Relaxed structures from a DFT study of HfCp(NMe2)3 adsorbed on TiN(111), with a full layer of NH in the places of the next N

They can include metastable forms and reference structures, such as a clean host or a free molecule. Learned potentials proposed many of the starting structures, and made any amorphous part.

A slab (H19N76O19Ti76), relaxed in vdW-DF2 with the first 76 atoms held:
190
Lattice="13.3432 0 0 -6.6716 11.5556 0 0 0 34.8432" pbc="T T F"
O 1.756 0.203 5.124
O 7.023 0.811 5.124
O 12.289 1.419 5.124
O 4.214 2.027 5.124
O 9.48 2.636 5.124
O 1.405 3.243 5.124
O 6.671 3.852 5.124
O -1.405 4.46 5.124
O 3.862 5.069 5.124
O 9.13 5.676 5.124
O 1.054 6.285 5.124
O 6.321 6.893 5.124
O -1.756 7.5 5.124
O 3.511 8.109 5.124
O -4.564 8.717 5.124
O 0.702 9.326 5.124
O 5.97 9.933 5.124
O -2.107 10.542 5.124
O 3.16 11.15 5.124
Ti 3.511 0.406 6.098
Ti 8.778 1.014 6.098
Ti 0.702 1.622 6.098
Ti 5.97 2.23 6.098
Ti 11.236 2.838 6.098
Ti 3.16 3.446 6.098
Ti 8.427 4.055 6.098
Ti 0.351 4.663 6.098
Ti 5.618 5.271 6.098
Ti -2.457 5.879 6.098
Ti 2.809 6.487 6.098
Ti 8.076 7.096 6.098
Ti 0 7.703 6.098
Ti 5.267 8.312 6.098
Ti -2.809 8.92 6.098
Ti 2.458 9.529 6.098
Ti -5.618 10.136 6.098
Ti -0.352 10.745 6.098
Ti 4.916 11.353 6.098
N 0 0 7.348
N 5.268 0.609 7.348
N 10.534 1.216 7.348
N 2.458 1.824 7.348
N 7.725 2.433 7.348
N -0.352 3.041 7.348
N 4.916 3.649 7.348
N 10.183 4.257 7.348
N 2.107 4.866 7.348
N 7.373 5.473 7.348
N -0.702 6.082 7.348
N 4.564 6.69 7.348
N -3.511 7.299 7.348
N 1.756 7.906 7.348
N 7.023 8.515 7.348
N -1.054 9.123 7.348
N 4.214 9.73 7.348
N -3.862 10.339 7.348
N 1.405 10.947 7.348
Ti 1.756 0.203 8.597
Ti 7.023 0.811 8.597
Ti 12.289 1.419 8.597
Ti 4.214 2.027 8.597
Ti 9.48 2.636 8.597
Ti 1.405 3.243 8.597
Ti 6.671 3.852 8.597
Ti -1.405 4.46 8.597
Ti 3.862 5.069 8.597
Ti 9.13 5.676 8.597
Ti 1.054 6.285 8.597
Ti 6.321 6.893 8.597
Ti -1.756 7.5 8.597
Ti 3.511 8.109 8.597
Ti -4.564 8.717 8.597
Ti 0.702 9.326 8.597
Ti 5.97 9.933 8.597
Ti -2.107 10.542 8.597
Ti 3.16 11.15 8.597
N 3.511 0.406 9.847
N 8.778 1.014 9.847
N 0.702 1.622 9.847
N 5.969 2.23 9.847
N 11.236 2.838 9.847
N 3.16 3.446 9.847
N 8.427 4.055 9.847
N 0.351 4.663 9.847
N 5.618 5.271 9.847
N -2.458 5.879 9.847
N 2.809 6.487 9.847
N 8.076 7.096 9.847
N 0 7.704 9.847
N 5.267 8.312 9.847
N -2.809 8.92 9.847
N 2.458 9.528 9.847
N -5.618 10.136 9.847
N -0.351 10.745 9.847
N 4.916 11.353 9.847
Ti 0.001 0.001 11.101
Ti 5.267 0.609 11.101
Ti 10.535 1.216 11.101
Ti 2.458 1.825 11.101
Ti 7.726 2.433 11.101
Ti -0.35 3.041 11.101
Ti 4.917 3.649 11.101
Ti 10.183 4.258 11.101
Ti 2.108 4.866 11.101
Ti 7.374 5.474 11.101
Ti -0.701 6.082 11.101
Ti 4.565 6.691 11.101
Ti -3.511 7.298 11.101
Ti 1.756 7.907 11.101
Ti 7.024 8.515 11.101
Ti -1.053 9.123 11.101
Ti 4.215 9.731 11.101
Ti -3.862 10.339 11.101
Ti 1.405 10.948 11.101
N 1.756 0.203 12.346
N 7.022 0.811 12.346
N 12.29 1.419 12.346
N 4.213 2.027 12.346
N 9.481 2.635 12.346
N 1.405 3.244 12.346
N 6.671 3.852 12.346
N -1.405 4.46 12.346
N 3.863 5.068 12.346
N 9.129 5.677 12.346
N 1.053 6.285 12.346
N 6.32 6.893 12.346
N -1.756 7.501 12.346
N 3.511 8.109 12.346
N -4.565 8.717 12.346
N 0.702 9.326 12.346
N 5.969 9.934 12.346
N -2.107 10.542 12.346
N 3.16 11.15 12.346
Ti 3.511 0.406 13.614
Ti 8.779 1.014 13.614
Ti 0.703 1.622 13.614
Ti 5.97 2.23 13.614
Ti 11.237 2.839 13.614
Ti 3.16 3.446 13.614
Ti 8.428 4.055 13.614
Ti 0.351 4.663 13.614
Ti 5.618 5.271 13.614
Ti -2.458 5.879 13.614
Ti 2.81 6.488 13.614
Ti 8.076 7.096 13.614
Ti 0.001 7.704 13.614
Ti 5.267 8.312 13.614
Ti -2.809 8.921 13.614
Ti 2.458 9.529 13.614
Ti -5.618 10.137 13.614
Ti -0.351 10.745 13.614
Ti 4.916 11.353 13.614
N 0.001 -0.001 14.695
N 5.268 0.608 14.695
N 10.535 1.216 14.695
N 2.459 1.824 14.695
N 7.726 2.432 14.695
N -0.35 3.04 14.694
N 4.917 3.649 14.695
N 10.184 4.257 14.694
N 2.108 4.865 14.695
N 7.375 5.473 14.695
N -0.701 6.081 14.695
N 4.565 6.689 14.695
N -3.51 7.298 14.695
N 1.756 7.906 14.695
N 7.024 8.514 14.695
N -1.053 9.122 14.695
N 4.215 9.73 14.695
N -3.862 10.339 14.695
N 1.406 10.947 14.695
H 5.269 0.607 15.714
H 10.537 1.215 15.714
H 2.46 1.823 15.714
H 7.728 2.432 15.714
H -0.349 3.04 15.714
H 4.918 3.648 15.714
H 10.185 4.256 15.714
H 2.11 4.864 15.714
H 7.376 5.472 15.714
H -0.7 6.081 15.714
H 4.567 6.689 15.714
H -3.509 7.297 15.714
H 1.758 7.905 15.714
H 7.025 8.513 15.714
H -1.051 9.121 15.714
H 4.216 9.73 15.714
H -3.86 10.338 15.714
H 1.407 10.946 15.714
H -6.669 11.554 15.714
